Relaxed structures: P3121 AlAsO4(10-12) on P3221 SiO2(01-11)

1 cell of AlAsO4(10-12) on 2 of SiO2(01-11), with [1-210] along [2-1-10]; the film is strained by −1.7% and −3.1% in the plane and +1.9% along its normal. The learned potential PET-MAD placed the film on the substrate, for up to three pairs of terminations. DFT then relaxed up to 6 Å on each side of the interface, with the rest of the substrate held and the rest of the film rigid, and the same atoms of each slab alone.

The interface (18 Al, 18 As, 144 O and 36 Si atoms), relaxed in r2SCAN+rVV10:
216
Lattice="4.874 0 0 0 13.6808 0 0 0 56" pbc="T T F"
O 3.545 5.478 7.58
O 1.108 12.318 7.58
O 1.809 3.472 8.379
O 4.245 10.313 8.379
Si 2.731 4.816 8.694
Si 0.294 11.656 8.694
O 4.761 1.616 8.845
O 2.324 8.456 8.845
Si 1.31 2.265 9.265
Si 3.747 9.106 9.265
O 2.303 0.99 9.393
O 4.74 7.83 9.393
Si 3.807 0.562 9.55
O 1.646 5.864 9.483
Si 1.37 7.403 9.55
O 4.083 12.705 9.483
O 3.58 4.306 10.052
O 1.143 11.146 10.052
O 1.1 2.708 10.825
O 3.537 9.549 10.825
O 4.152 0.84 11.496
O 1.715 7.68 11.496
Si 3.594 4.703 11.584
Si 1.157 11.543 11.584
O 4.586 5.973 11.867
O 2.149 12.813 11.867
Si 0.173 2.236 12.018
Si 2.61 9.077 12.018
O 2.179 5.136 12.219
O 4.616 11.976 12.219
O 4.017 3.386 12.447
Si 1.16 6.329 12.438
O 1.58 10.226 12.447
Si 3.597 13.17 12.438
O 1.107 1.922 13.273
O 3.544 8.762 13.273
O 1.107 6.646 14.014
O 3.544 13.487 14.014
Si 1.132 2.183 14.869
Si 3.569 9.024 14.869
O 4.112 5.115 15.017
O 1.675 11.955 15.017
O 2.092 3.444 15.189
O 4.529 10.285 15.189
Si 0.173 6.402 15.304
Si 2.61 13.242 15.304
O 4.529 2.519 15.419
O 2.092 9.36 15.419
O 1.675 0.849 15.591
O 4.112 7.689 15.591
Si 3.569 3.78 15.74
Si 1.132 10.621 15.74
O 1.107 6.158 16.595
O 3.544 12.998 16.595
O 3.544 4.042 17.335
O 1.107 10.882 17.335
Si 1.132 6.419 18.19
Si 3.569 13.259 18.19
O 1.675 2.51 18.338
O 4.112 9.351 18.338
O 4.529 0.84 18.511
O 2.092 7.68 18.511
Si 2.61 3.797 18.626
Si 0.173 10.638 18.626
O 4.529 6.755 18.741
O 2.092 13.595 18.741
O 1.675 5.085 18.913
O 4.112 11.925 18.913
Si 1.132 1.176 19.061
Si 3.569 8.016 19.061
O 3.544 3.553 19.916
O 1.107 10.393 19.916
O 1.107 1.437 20.657
O 3.544 8.277 20.657
Si 3.618 3.79 21.536
Si 1.175 10.64 21.532
O 4.162 13.536 21.837
O 4.606 5.02 21.92
O 1.731 6.702 21.902
O 2.165 11.866 21.896
Si 0.232 1.154 21.971
Si 2.672 8.01 21.98
O 4.168 2.445 22.225
O 2.17 4.132 22.169
O 1.726 9.294 22.232
O 4.596 10.965 22.154
Si 1.175 5.343 22.581
Si 3.609 12.194 22.553
O 1.359 0.929 23.095
O 3.787 7.81 23.13
O 1.085 5.497 24.209
O 3.548 12.364 24.163
Si 1.27 1.283 24.662
Si 3.661 8.096 24.705
O 4.601 1.611 24.923
O 2.175 2.594 24.97
O 2.113 8.429 24.975
O 4.556 9.386 25.097
O 1.711 11.051 25.433
O 1.693 -0.001 25.515
O 4.052 6.77 25.523
Si 2.657 12.382 25.541
O 4.221 4.129 25.631
Si 0.171 5.497 25.559
Si 1.194 9.564 25.632
Si 3.629 2.619 25.7
O 3.463 12.441 26.909
O 0.998 5.779 26.962
O 3.436 2.034 27.165
O 1.188 9.084 27.201
O 2.971 4.531 28.204
O 0.673 11.487 28.293
Al 2.649 2.836 28.43
O 3.665 9.412 28.366
O 0.937 2.608 28.497
As 1.763 5.627 28.477
As 0.387 9.873 28.476
Al 4.15 12.548 28.477
O 2.552 7.016 28.894
O 0.147 0.174 29.247
Al 2.719 8.586 29.599
As 0.119 1.771 29.703
O 0.742 5.111 29.702
O 1.134 9.273 29.835
O 3.256 11.782 29.821
O 3.434 2.345 29.901
O 0.872 2.113 31.149
O 3.47 8.871 31.113
Al 0.426 5.36 31.427
As 2.824 12.201 31.384
O 3.029 0.177 31.512
O 0.618 7.083 31.537
O 1.221 11.784 31.615
O 3.629 4.913 31.673
Al 1.997 1.361 32.25
As 4.468 8.182 32.259
O 3.64 11.463 32.651
O 1.248 4.709 32.847
O 2.995 2.579 32.975
As 2.851 4.243 33.01
O 0.563 9.31 32.992
Al 0.428 11.058 33.003
O 3.449 7.438 33.35
O 0.992 0.547 33.419
O 3.43 4.739 34.507
O 1.016 11.53 34.573
As 0.412 1.045 34.915
Al 2.867 7.91 34.922
O 3.005 9.658 34.937
O 0.56 2.709 34.951
O 3.683 0.58 35.078
O 1.226 7.371 35.135
Al 4.419 3.909 35.699
As 1.991 10.749 35.699
O 1.222 0.443 36.262
O 3.685 7.24 36.319
O 0.558 5.109 36.447
As 0.414 6.774 36.483
O 3 11.841 36.465
Al 2.865 13.589 36.475
O 1.012 9.969 36.822
O 3.429 3.078 36.891
O 3.453 0.38 38.045
O 0.993 7.27 37.979
As 2.849 3.576 38.387
O 2.997 5.24 38.423
Al 0.43 10.441 38.394
O 0.568 12.189 38.409
O 1.246 3.111 38.55
O 3.663 9.902 38.607
Al 1.982 6.44 39.172
As 4.428 13.28 39.171
O 3.659 2.974 39.734
O 1.248 9.771 39.792
O 0.563 0.691 39.937
Al 0.428 2.439 39.948
O 2.995 7.64 39.919
As 2.851 9.305 39.955
O 3.449 12.5 40.294
O 0.992 5.609 40.363
O 1.016 2.911 41.517
O 3.43 9.801 41.451
O 3.005 1.039 41.881
As 0.412 6.107 41.859
O 0.56 7.771 41.895
Al 2.867 12.972 41.867
O 3.683 5.642 42.022
O 1.226 12.433 42.079
As 2.004 2.152 42.631
Al 4.361 8.902 42.647
O 1.199 5.481 43.201
O 0.549 10.113 43.343
O 2.983 3.276 43.374
Al 2.859 5.011 43.438
As 0.468 11.762 43.407
O 3.682 12.299 43.442
O 1.013 1.306 43.67
O 3.381 8.123 43.857
O 1.146 12.297 44.831
O 3.427 5.456 45.04
O 3.577 1.178 45.082
Al 0.337 1.775 45.215
Al 2.815 11.99 45.309
O 0.503 3.527 45.368
As 2.868 8.646 45.381
O 3.14 10.316 45.373
O 1.26 8.217 45.51
As 4.367 4.615 46.188
O 1.229 1.024 46.501
As 2.899 0.916 46.645
O 3.681 7.966 46.66
O 3.199 12.9 46.722
O 0.486 5.728 46.973
Al 0.482 7.533 46.979
O 3.608 1.983 47.67
O 1.242 8.062 48.414

The strained slab of P3121 AlAsO4(10-12) alone (18 Al, 18 As and 72 O atoms), relaxed in r2SCAN+rVV10:
108
Lattice="4.874 0 0 0 13.6808 0 0 0 35.84" pbc="T T F"
O 2.027 5.424 7.584
O 3.54 13.283 7.942
O 0.728 7.8 8.136
O 0.413 10.855 8.17
Al 2.915 1.069 8.397
O 1.406 1.876 8.465
O 3.362 9.229 8.841
As 0.155 9.292 8.796
As 1.538 6.17 8.911
Al 4.465 12.236 8.969
O 3.851 1.988 9.526
As 0.517 1.411 9.843
O 0.701 13.409 9.818
O 0.629 5.2 9.989
O 2.628 6.896 9.992
Al 2.523 8.615 10.251
O 0.936 9.344 10.295
O 3.475 11.633 10.321
O 1.029 2.084 11.283
Al 0.412 5.379 11.738
O 3.357 9.099 11.672
O 3.012 0.198 11.76
As 2.891 12.194 11.783
O 0.512 7.12 11.861
O 3.648 4.848 12.034
O 1.305 11.728 12
Al 1.999 1.357 12.59
As 4.417 8.23 12.625
O 1.246 4.707 13.206
O 3.691 11.658 13.153
O 2.993 2.577 13.334
As 2.849 4.241 13.37
O 0.561 9.309 13.351
Al 0.426 11.056 13.362
O 3.447 7.437 13.709
O 0.99 0.545 13.778
O 3.428 4.738 14.866
O 1.014 11.529 14.932
As 0.41 1.044 15.274
O 0.558 2.708 15.31
Al 2.865 7.909 15.281
O 3.002 9.657 15.296
O 3.68 0.579 15.437
O 1.224 7.37 15.494
Al 4.416 3.907 16.058
As 1.989 10.747 16.058
O 1.22 0.442 16.621
O 3.683 7.238 16.678
O 0.556 5.108 16.806
As 0.412 6.772 16.842
O 2.998 11.84 16.824
Al 2.863 13.587 16.834
O 1.01 9.968 17.181
O 3.427 3.076 17.25
O 0.991 7.269 18.338
O 3.451 0.379 18.404
As 2.847 3.575 18.746
O 2.995 5.239 18.782
Al 0.428 10.44 18.753
O 0.565 12.188 18.768
O 1.244 3.11 18.909
O 3.661 9.901 18.966
Al 1.979 6.438 19.531
As 4.426 13.278 19.53
O 3.657 2.973 20.093
O 1.246 9.77 20.151
O 0.561 0.69 20.296
Al 0.426 2.438 20.307
O 2.993 7.639 20.279
As 2.849 9.303 20.314
O 0.99 5.607 20.722
O 3.447 12.499 20.654
O 3.428 9.8 21.811
O 1.014 2.91 21.876
O 3.002 1.038 22.24
As 0.41 6.106 22.218
Al 2.865 12.971 22.226
O 0.558 7.77 22.255
O 3.68 5.641 22.381
O 1.224 12.432 22.439
As 2.002 2.151 22.99
Al 4.359 8.901 23.006
O 1.197 5.479 23.56
O 2.981 3.274 23.733
O 0.547 10.111 23.702
Al 2.857 5.01 23.797
As 0.466 11.761 23.766
O 3.679 12.298 23.801
O 1.011 1.304 24.029
O 3.379 8.122 24.216
O 1.144 12.296 25.19
O 3.575 1.177 25.441
O 3.425 5.455 25.399
Al 0.335 1.773 25.574
O 0.501 3.526 25.727
As 2.866 8.645 25.74
O 3.138 10.315 25.733
Al 2.813 11.989 25.668
O 1.258 8.216 25.869
As 4.365 4.614 26.547
O 1.226 1.022 26.86
As 2.897 0.915 27.004
O 3.679 7.964 27.019
O 3.197 12.899 27.081
O 0.484 5.727 27.332
Al 0.479 7.532 27.338
O 3.606 1.981 28.029
O 1.24 8.061 28.773
